Relaxed structures from a DFT study of these cases:
- an inhibitor layer of pyridine (bound by pyridine → C5H4N* + H*) on bare C54-TiSi2(001)
- a full inhibitor layer of pyridine (bound by pyridine → C5H4N* + H*) on bare C54-TiSi2(001)

They can include metastable forms and reference structures, such as a clean host or a free molecule. Learned potentials proposed many of the starting structures, and made any amorphous part.

A slab (64 Si and 32 Ti atoms), relaxed in r2SCAN+rVV10 with the first 48 atoms held:
96
Lattice="12.5473 0 0 -1.763 12.492 0 0 0 25" pbc="T T F"
Si 4.962 0.254 6
Ti 2.242 0.781 6
Si 12.07 1.307 6
Si 9.447 1.816 6
Ti 6.727 2.342 6
Si 4.008 2.869 6
Si 1.384 3.377 6
Ti 11.212 3.904 6
Si 8.493 4.43 6
Si 5.869 4.939 6
Ti 3.15 5.465 6
Si 0.43 5.992 6
Si 10.354 6.5 6
Ti 7.634 7.027 6
Si 4.915 7.553 6
Si 2.292 8.062 6
Ti -0.428 8.588 6
Si 9.4 9.115 6
Si 6.776 9.623 6
Ti 4.057 10.15 6
Si 1.338 10.676 6
Si -1.286 11.184 6
Ti 8.542 11.711 6
Si 5.822 12.238 6
Ti 0 0 8.127
Si 9.828 0.527 8.127
Si 7.204 1.035 8.127
Ti 4.485 1.562 8.127
Si 1.765 2.088 8.127
Si 11.689 2.596 8.127
Ti 8.97 3.123 8.127
Si 6.25 3.65 8.127
Si 3.627 4.158 8.127
Ti 0.907 4.684 8.127
Si 10.735 5.211 8.127
Si 8.112 5.719 8.127
Ti 5.392 6.246 8.127
Si 2.673 6.773 8.127
Si 0.049 7.281 8.127
Ti 9.877 7.808 8.127
Si 7.158 8.334 8.127
Si 4.534 8.842 8.127
Ti 1.815 9.369 8.127
Si -0.905 9.896 8.127
Si 9.019 10.404 8.127
Ti 6.299 10.931 8.127
Si 3.58 11.457 8.127
Si 0.956 11.965 8.127
Ti 6.269 0.004 10.247
Ti 10.778 1.557 10.229
Si 1.837 5.72 10.239
Si 9.059 6.715 10.248
Si 6.195 7.357 10.229
Si 0.875 8.35 10.248
Si 3.579 0.466 10.271
Si 0.966 1.009 10.271
Si 8.031 2.094 10.25
Si 5.442 2.57 10.315
Ti 2.736 3.093 10.346
Si 0.008 3.619 10.255
Si 9.917 4.089 10.302
Ti 11.663 6.24 10.346
Ti 3.596 7.804 10.253
Si 10.772 8.862 10.305
Ti 8.088 9.367 10.332
Si 5.351 9.952 10.262
Si 2.744 10.355 10.274
Ti 0.013 10.925 10.281
Si 9.851 11.491 10.287
Si 7.244 11.955 10.257
Ti 7.175 4.707 10.389
Si 4.46 5.261 10.36
Si 7.647 7.171 12.098
Ti 1.21 6.993 12.349
Si 11.256 0.374 12.412
Ti 8.591 0.783 12.387
Si 3.289 1.544 12.417
Ti 0.571 2.337 12.388
Si 7.896 3.207 12.413
Ti 4.839 3.851 12.419
Si 2.205 4.634 12.356
Si -0.335 4.743 12.37
Ti 9.514 5.399 12.433
Si 10.939 7.724 12.418
Ti 5.651 8.708 12.395
Si 0.471 9.496 12.351
Ti 10.379 10.272 12.421
Si 7.571 10.781 12.362
Si 5.059 11.315 12.428
Ti 2.335 11.581 12.392
Si -0.443 12.29 12.41
Si 5.873 1.254 12.463
Si 10.435 2.761 12.46
Si 3.959 6.588 12.53
Si 2.97 8.908 12.456
Si 6.927 5.165 13.159
